Relaxed point defects in Mg2IrGa (P63/mmc)

Each is one defect in a periodic cell, named by the atoms that it adds and removes. Nearby atoms may have rearranged, and its site needn't be the most stable one. Unless it was free, the lattice is the bulk crystal's, which may come from another functional.

One interstitial N atom (Ga16Ir16Mg32N), relaxed in r2SCAN with the lattice free:
65
Lattice="-4.3113 -7.5664 -0.0346 -8.6226 0 0 0 -0.0799 -17.1953" pbc="T T T"
Mg -10.781 -6.369 -16.518
Mg -6.47 -6.383 -16.501
Mg -8.644 -2.62 -16.522
Mg -4.296 -2.62 -16.522
Ir -8.625 -5.135 -15.058
Ir -4.314 -5.135 -15.058
Ga -6.47 -3.872 -15.075
Ir -6.47 -1.358 -15.113
Ir -2.158 -1.35 -15.065
Ga -4.309 -0.081 -15.091
Ga -0.007 -0.081 -15.091
Ga -10.781 -3.868 -15.026
Mg -10.781 -6.442 -13.667
Mg -8.616 -2.59 -13.669
Mg -4.323 -2.59 -13.669
Mg -6.47 -6.407 -13.614
Mg -6.47 -1.384 -12.257
Mg -8.648 -5.059 -12.23
Mg -4.291 -5.059 -12.23
Mg -2.158 -1.417 -12.23
Ga -4.27 -0.074 -10.951
Ga -0.047 -0.074 -10.951
Ir -10.781 -6.515 -10.938
Ir -6.47 -6.335 -10.768
Ir -8.589 -2.566 -10.787
Ir -4.35 -2.566 -10.787
Ga -6.47 -3.855 -10.742
Ga -2.158 -3.641 -10.529
N -10.781 -5.216 -9.415
Mg -8.669 -5.068 -9.269
Mg -4.271 -5.068 -9.269
Mg -6.47 -1.292 -9.334
Mg -2.158 -1.139 -9.281
Mg -6.47 -6.259 -7.859
Mg -8.651 -2.521 -7.894
Mg -4.288 -2.521 -7.894
Mg -10.781 -6.28 -7.71
Ga -8.608 -7.558 -6.473
Ga -4.331 -7.558 -6.473
Ir -6.47 -1.236 -6.485
Ir -8.605 -5.042 -6.384
Ir -4.334 -5.042 -6.384
Ga -2.158 -3.778 -6.353
Ga -6.47 -3.748 -6.441
Ir -2.158 -1.279 -6.441
Mg -6.47 -6.316 -4.987
Mg -8.613 -2.495 -5.012
Mg -4.326 -2.495 -5.012
Mg -10.781 -6.319 -4.94
Mg -8.618 -4.996 -3.583
Mg -4.321 -4.996 -3.583
Mg -6.47 -1.277 -3.58
Mg -2.158 -1.281 -3.586
Ga -8.622 -7.556 -2.217
Ga -4.317 -7.556 -2.217
Ir -10.781 -6.286 -2.154
Ir -6.47 -6.288 -2.162
Ir -8.623 -2.503 -2.15
Ir -4.316 -2.503 -2.15
Ga -6.47 -3.774 -2.134
Ga -2.158 -3.771 -2.084
Mg -8.61 -5.052 -0.723
Mg -4.33 -5.052 -0.723
Mg -6.47 -1.239 -0.72
Mg -2.158 -1.218 -0.716

One Mg vacancy (Ga14Ir14Mg27), relaxed in r2SCAN:
55
Lattice="-4.336 0 8.536 -6.504 -3.7551 -8.536 8.6721 -7.5102 0" pbc="T T T"
Ga -0.012 -7.493 -6.552
Ga -6.488 -3.767 -6.535
Ir -4.329 -5.011 -6.395
Mg -2.111 -6.326 -4.947
Mg 0.406 -9.788 -4.79
Mg 3.912 -9.765 -4.756
Mg -2.145 -8.878 -3.631
Mg 0.07 -4.972 -3.581
Mg -4.232 -4.917 -3.6
Ga -4.332 -7.504 -2.257
Ga 0.058 -7.539 -2.328
Ga 4.299 -7.53 -2.231
Ir -2.142 -6.282 -2.158
Ga -6.496 -3.708 -2.218
Ir -0.048 -10.044 -2.094
Ir -6.489 -6.226 -2.139
Ir 2.18 -6.196 -2.082
Ir -4.28 -2.535 -2.052
Ir 0 -2.508 -2.105
Ga -2.12 -3.794 -2.004
Mg 2.157 -8.75 -0.959
Mg -2.16 -8.732 -0.756
Mg 0.045 -5.097 -0.684
Mg -8.702 -4.967 -0.685
Mg -4.355 -5.033 -0.703
Mg 4.385 -4.973 -0.719
Mg -2.195 -1.243 -0.675
Mg 0.086 -9.992 0.745
Mg 2.267 -6.313 0.702
Mg 6.486 -6.275 0.736
Mg -6.546 -6.208 0.71
Mg -2.172 -6.199 0.749
Mg -0.027 -2.566 0.702
Mg -4.397 -2.49 0.729
Ir -2.162 -8.754 1.929
Ga 0.015 -7.492 2.027
Ir 0 -5.004 2.139
Ir 4.343 -5.003 2.119
Ga 2.17 -3.763 2.14
Ir 2.186 -8.742 2.173
Ir -4.359 -4.994 2.154
Ir -2.152 -1.258 2.161
Ga 4.388 -7.486 2.288
Ga -2.172 -3.783 2.277
Ga -6.543 -3.731 2.319
Mg 2.091 -6.273 3.589
Mg -4.324 -2.487 3.592
Mg 0.044 -2.428 3.59
Mg -2.189 -6.723 3.762
Mg -0.113 -4.968 4.925
Mg 2.134 -8.853 4.959
Mg -2.195 -1.198 4.957
Ga 4.283 -7.533 6.424
Ir 2.141 -6.26 6.376
Ga -2.156 -3.7 6.482

One Ir vacancy (Ga14Ir13Mg28), relaxed in r2SCAN:
55
Lattice="-4.336 0 8.536 -6.504 -3.7551 -8.536 8.6721 -7.5102 0" pbc="T T T"
Ga -0.06 -7.483 -6.37
Ir -4.337 -4.978 -6.399
Ga -6.496 -3.806 -6.393
Mg -2.216 -6.223 -4.963
Mg -4.253 -2.547 -4.952
Mg -0.072 -10.061 -4.95
Mg -2.17 -8.723 -3.604
Mg -0.029 -5.011 -3.572
Mg -4.373 -5.011 -3.548
Mg 2.174 -8.764 -3.447
Ir 2.184 -6.266 -2.164
Ir -0.003 -10.005 -2.134
Ga -4.343 -7.501 -2.134
Ga 0.004 -7.498 -2.139
Ga 4.359 -7.504 -2.1
Ir -6.513 -6.259 -2.132
Ir -2.172 -6.256 -2.105
Ga -6.513 -3.76 -2.097
Ga -2.177 -3.755 -2.135
Ir -4.346 -2.498 -2.146
Ir -0.001 -2.515 -2.141
Mg -2.16 -8.763 -0.809
Mg 2.174 -8.726 -0.652
Mg -8.701 -5.033 -0.716
Mg -4.365 -5.01 -0.694
Mg 0.023 -5.016 -0.719
Mg 4.338 -4.972 -0.711
Mg -2.134 -1.27 -0.702
Mg 0.07 -10.073 0.679
Mg 6.423 -6.299 0.684
Mg -6.544 -6.248 0.701
Mg -2.167 -6.164 0.685
Mg 2.202 -6.208 0.696
Mg -4.323 -2.502 0.698
Mg 0.015 -2.543 0.704
Ir 2.136 -8.765 2.144
Ga 0.046 -7.476 2.1
Ga 4.3 -7.538 2.13
Ir -4.315 -5.027 2.137
Ir -0.017 -5.018 2.13
Ir 4.36 -5.019 2.128
Ga -6.459 -3.763 2.126
Ga 2.174 -3.753 2.148
Ga -2.176 -3.708 2.132
Ir -2.156 -1.221 2.132
Mg -2.161 -6.167 3.584
Mg 2.19 -6.247 3.569
Mg -4.339 -2.497 3.571
Mg 0.012 -2.543 3.573
Mg 2.174 -8.739 4.979
Mg 0.034 -5.024 4.977
Mg -2.141 -1.272 4.965
Ga 4.344 -7.521 6.37
Ir 2.189 -6.249 6.429
Ga -2.168 -3.764 6.372

One Ga vacancy (Ga13Ir14Mg28), relaxed in r2SCAN:
55
Lattice="-4.336 0 8.536 -6.504 -3.7551 -8.536 8.6721 -7.5102 0" pbc="T T T"
Mg -6.577 -3.702 -6.646
Ga -0.016 -7.557 -6.534
Ir -4.29 -5.008 -6.41
Mg -0.057 -10.009 -5.208
Mg -2.169 -6.26 -4.97
Mg -4.339 -2.471 -5.011
Mg 2.081 -8.841 -3.584
Mg -0.004 -4.99 -3.557
Mg -4.321 -4.943 -3.577
Mg -2.106 -8.755 -3.531
Ga -4.335 -7.491 -2.288
Ga 4.311 -7.511 -2.316
Ir -0.001 -10.021 -2.138
Ir -6.504 -6.254 -2.141
Ir 2.156 -6.263 -2.141
Ir -2.169 -6.25 -2.126
Ga -6.504 -3.763 -2.055
Ir -4.342 -2.504 -2.144
Ir 0.003 -2.506 -2.118
Ga -0.02 -7.527 -2.039
Ga -2.173 -3.725 -2.014
Mg 2.284 -8.709 -0.707
Mg -4.352 -5.102 -0.705
Mg -8.762 -4.977 -0.66
Mg 0.008 -5.03 -0.721
Mg 4.712 -5.209 -0.553
Mg -2.537 -8.915 -0.538
Mg 6.437 -8.308 -0.516
Mg 0.049 -9.891 0.628
Mg 2.197 -6.164 0.643
Mg -6.581 -6.295 0.651
Mg -2.121 -6.27 0.681
Mg -4.247 -2.591 0.654
Mg -0.158 -2.581 0.663
Ga 4.389 -7.456 1.91
Ir 2.231 -8.753 2.095
Ga 0.089 -7.488 2.118
Ir -4.352 -5.037 2.135
Ir -0.008 -5.017 2.124
Ga -6.493 -3.741 2.121
Ga 2.106 -3.722 2.14
Ir -2.107 -8.628 2.174
Ir 4.275 -4.954 2.155
Ir -2.262 -1.363 2.195
Ga -2.182 -3.834 2.281
Mg 2.214 -6.269 3.527
Mg -2.18 -6.312 3.603
Mg -4.36 -2.467 3.581
Mg 0.008 -2.461 3.555
Mg 2.161 -8.801 5.021
Mg -0.03 -4.976 4.974
Mg -2.146 -1.226 4.977
Ir 2.165 -6.253 6.199
Ga 4.327 -7.515 6.331
Ga -2.14 -3.767 6.491
